Relaxed structures: Fd-3m TiW(110) [bcc (110)] on I4/mmm La2O2Te(103)

4 cells of TiW(110) on 3 of La2O2Te(103), with [1-11] along [3-3-1]; the film is strained by +0.2% and −2.7% in the plane and +1.7% along its normal. The learned potential PET-MAD placed the film on the substrate, for up to three pairs of terminations. DFT then relaxed up to 6 Å on each side of the interface, with the rest of the substrate held and the rest of the film rigid, and the same atoms of each slab alone.

The strained slab of Fd-3m TiW(110) [bcc (110)] alone (48 Ti and 48 W atoms), relaxed in r2SCAN+rVV10:
96
Lattice="-6.1695 -8.9872 0 6.1695 -8.9872 0 0 0 25.6" pbc="T T F"
Ti -0.077 -13.675 7.047
Ti 1.519 -11.428 7.047
Ti -0.077 -9.181 7.047
Ti -4.651 -6.934 7.047
Ti 1.519 -6.935 7.047
Ti -0.077 -4.688 7.047
Ti 1.518 -2.441 7.047
Ti -0.076 -0.194 7.047
W -1.608 -11.428 7.298
W -3.119 -9.181 7.298
W 3.051 -9.181 7.298
W -1.608 -6.934 7.298
W 4.561 -6.934 7.298
W -3.119 -4.688 7.298
W 3.051 -4.688 7.298
W -1.608 -2.441 7.298
W -0.039 -15.921 9.382
Ti -1.59 -13.675 9.398
W 1.482 -13.675 9.382
Ti -3.137 -11.428 9.397
W -0.039 -11.428 9.382
Ti 3.032 -11.428 9.398
W -4.688 -9.181 9.382
Ti -1.59 -9.181 9.398
W 1.482 -9.181 9.381
Ti 4.58 -9.181 9.398
Ti -3.137 -6.934 9.398
W -0.04 -6.934 9.382
Ti 3.032 -6.934 9.398
Ti -1.59 -4.688 9.398
W 1.482 -4.687 9.382
W -0.039 -2.441 9.382
Ti -0.034 -13.674 11.644
Ti 1.477 -11.427 11.644
Ti -0.034 -9.181 11.644
Ti -4.693 -6.934 11.644
Ti 1.477 -6.934 11.644
Ti -0.034 -4.687 11.644
Ti 1.477 -2.44 11.644
Ti -0.034 -0.194 11.644
W -1.589 -11.428 11.67
W -3.138 -9.181 11.67
W 3.032 -9.181 11.669
W -1.589 -6.934 11.67
W 4.58 -6.934 11.67
W -3.138 -4.687 11.67
W 3.032 -4.687 11.67
W -1.589 -2.44 11.67
W -0.051 -15.921 13.937
Ti -1.593 -13.674 13.937
W 1.493 -13.674 13.937
Ti -3.134 -11.427 13.937
W -0.051 -11.427 13.937
Ti 3.035 -11.427 13.937
W -4.677 -9.18 13.937
Ti -1.593 -9.18 13.937
W 1.493 -9.18 13.937
Ti 4.577 -9.18 13.937
Ti -3.134 -6.934 13.937
W -0.051 -6.933 13.937
Ti 3.035 -6.934 13.937
Ti -1.593 -4.687 13.937
W 1.493 -4.687 13.937
W -0.051 -2.44 13.937
Ti -0.055 -13.675 16.185
W -1.602 -11.428 16.224
Ti 1.498 -11.428 16.183
W -3.124 -9.18 16.223
Ti -0.055 -9.181 16.185
W 3.045 -9.18 16.223
Ti -4.672 -6.934 16.183
W -1.602 -6.934 16.224
Ti 1.498 -6.935 16.183
W 4.568 -6.934 16.224
W -3.124 -4.687 16.223
Ti -0.055 -4.688 16.185
W 3.045 -4.687 16.223
W -1.602 -2.441 16.224
Ti 1.498 -2.441 16.183
Ti -0.055 -0.194 16.185
W -0.05 -15.928 18.316
W 1.491 -13.677 18.314
W -0.05 -11.434 18.316
W -4.679 -9.184 18.314
W 1.491 -9.184 18.314
W -0.05 -6.94 18.316
W 1.491 -4.69 18.314
W -0.05 -2.447 18.316
Ti -1.581 -13.678 18.504
Ti -3.145 -11.432 18.501
Ti 3.024 -11.432 18.501
Ti -1.581 -9.185 18.504
Ti 4.588 -9.185 18.504
Ti -3.145 -6.938 18.501
Ti 3.024 -6.938 18.501
Ti -1.581 -4.691 18.504
